Relaxed surfaces of BN3Zr4 (R-3m)

Miller indices refer to the conventional cell with roughly a = 3.3 Å, c = 32.3 Å. A slab's termination, or an adsorbate's site, needn't be the most stable one. Unless it was free, the lattice is the bulk crystal's, which may come from another functional.

A (01-18) slab (4 B, 12 N and 16 Zr atoms), relaxed in r2SCAN:
32
Lattice="3.2966 0 0 0 13.2138 0 0 0 22.1276" pbc="T T F"
B 0 9.97 7.336
Zr 1.648 8.175 7.546
N 0 0.174 7.625
N 0 6.456 7.553
Zr 1.648 11.706 7.635
N 0 3.314 7.668
Zr 1.648 1.712 7.768
Zr 1.648 4.945 7.76
B 1.648 8.28 9.818
N 1.648 11.666 9.789
N 1.648 1.692 9.858
N 1.648 4.913 9.879
Zr 0 6.602 9.931
Zr 0 9.951 9.869
Zr 0 0.052 9.958
Zr 0 3.304 10.027
Zr 1.648 11.609 12.1
Zr 1.648 1.647 12.17
Zr 1.648 8.311 12.197
N 0 10 12.248
N 0 0.007 12.269
N 0 3.247 12.338
Zr 1.648 4.962 12.259
B 0 6.633 12.31
Zr 0 9.968 14.368
Zr 0 13.201 14.36
N 1.648 1.525 14.503
Zr 0 3.207 14.492
N 1.648 11.599 14.46
Zr 0 6.739 14.581
N 1.648 8.457 14.575
B 1.648 4.943 14.792

A (01-18) slab with CO added as an adsorbate (8 B, 1 C, 24 N, 1 O and 32 Zr atoms), relaxed in r2SCAN with the first 32 atoms held:
66
Lattice="6.5933 0 0 0 13.2138 0 0 0 22.1276" pbc="T T F"
B 0 9.97 6.086
B 3.297 9.97 6.086
N 0 6.456 6.303
N 3.297 6.456 6.303
Zr 1.648 8.175 6.296
Zr 4.945 8.175 6.296
N 0 0.174 6.375
N 3.297 0.174 6.375
N 0 3.314 6.418
N 3.297 3.314 6.418
Zr 1.648 11.706 6.385
Zr 4.945 11.706 6.385
Zr 1.648 1.712 6.518
Zr 4.945 1.712 6.518
Zr 1.648 4.945 6.51
Zr 4.945 4.945 6.51
N 1.648 11.666 8.539
N 4.945 11.666 8.539
N 1.648 1.692 8.608
N 4.945 1.692 8.608
N 1.648 4.913 8.629
N 4.945 4.913 8.629
B 1.648 8.28 8.568
B 4.945 8.28 8.568
Zr 0 9.951 8.619
Zr 3.297 9.951 8.619
Zr 0 0.052 8.708
Zr 3.297 0.052 8.708
Zr 0 6.602 8.681
Zr 3.297 6.602 8.681
Zr 0 3.304 8.777
Zr 3.297 3.304 8.777
Zr 1.648 11.611 10.846
Zr 1.648 1.638 10.915
Zr 4.945 1.639 10.903
Zr 4.945 8.324 10.943
Zr 4.945 11.619 10.852
N 0.001 0.003 11.015
N 3.296 0.003 11.015
Zr 1.648 4.964 10.986
Zr 4.945 4.971 11.014
Zr 1.648 8.315 10.953
N 0.001 10.007 10.999
N 3.295 10.007 10.999
N 0.002 3.256 11.099
N 3.295 3.256 11.099
B 0.006 6.636 11.075
B 3.291 6.636 11.075
Zr 0.004 9.998 13.118
Zr 3.293 9.998 13.118
Zr 0.004 13.198 13.105
Zr 3.293 13.198 13.105
Zr 3.348 3.192 13.218
Zr 6.542 3.192 13.218
N 1.648 11.602 13.203
N 4.945 11.602 13.226
N 1.648 1.534 13.258
N 4.945 1.566 13.254
Zr 3.336 6.771 13.326
Zr 6.554 6.771 13.326
N 4.945 8.432 13.322
N 1.648 8.475 13.299
B 1.648 4.919 13.522
B 4.945 4.936 13.466
C 1.647 5.462 14.825
O 1.645 6 15.9

A (01-18) slab with CO added as an adsorbate (8 B, 1 C, 24 N, 1 O and 32 Zr atoms), relaxed in r2SCAN with the first 32 atoms held:
66
Lattice="6.5933 0 0 0 13.2138 0 0 0 22.1276" pbc="T T F"
B 0 9.97 6.086
B 3.297 9.97 6.086
N 0 6.456 6.303
N 3.297 6.456 6.303
Zr 1.648 8.175 6.296
Zr 4.945 8.175 6.296
N 0 0.174 6.375
N 3.297 0.174 6.375
N 0 3.314 6.418
N 3.297 3.314 6.418
Zr 1.648 11.706 6.385
Zr 4.945 11.706 6.385
Zr 1.648 1.712 6.518
Zr 4.945 1.712 6.518
Zr 1.648 4.945 6.51
Zr 4.945 4.945 6.51
N 1.648 11.666 8.539
N 4.945 11.666 8.539
N 1.648 1.692 8.608
N 4.945 1.692 8.608
N 1.648 4.913 8.629
N 4.945 4.913 8.629
B 1.648 8.28 8.568
B 4.945 8.28 8.568
Zr 0 9.951 8.619
Zr 3.297 9.951 8.619
Zr 0 0.052 8.708
Zr 3.297 0.052 8.708
Zr 0 6.602 8.681
Zr 3.297 6.602 8.681
Zr 0 3.304 8.777
Zr 3.297 3.304 8.777
Zr 1.648 11.609 10.847
Zr 1.648 1.637 10.916
Zr 4.945 1.64 10.906
Zr 1.648 8.317 10.949
Zr 4.945 8.325 10.939
Zr 4.945 11.617 10.853
N 0.001 0.001 11.015
N 3.296 0.001 11.015
Zr 1.648 4.968 10.992
Zr 4.945 4.968 11.015
N 0.002 10.006 10.998
N 3.294 10.006 10.998
N 0.002 3.257 11.095
N 3.295 3.257 11.095
B 0.005 6.638 11.072
B 3.291 6.638 11.072
Zr 0.003 9.993 13.117
Zr 3.293 9.993 13.117
Zr 0.004 13.196 13.106
Zr 3.293 13.196 13.106
N 1.648 1.528 13.248
N 4.945 1.567 13.249
Zr 3.345 3.194 13.22
Zr 6.545 3.194 13.22
N 1.648 11.601 13.203
N 4.945 11.6 13.229
Zr 3.336 6.765 13.319
Zr 6.554 6.765 13.319
N 4.945 8.428 13.322
N 1.648 8.465 13.318
B 4.945 4.945 13.46
B 1.649 4.97 13.524
C 1.645 4.508 14.863
O 1.641 4.076 15.977
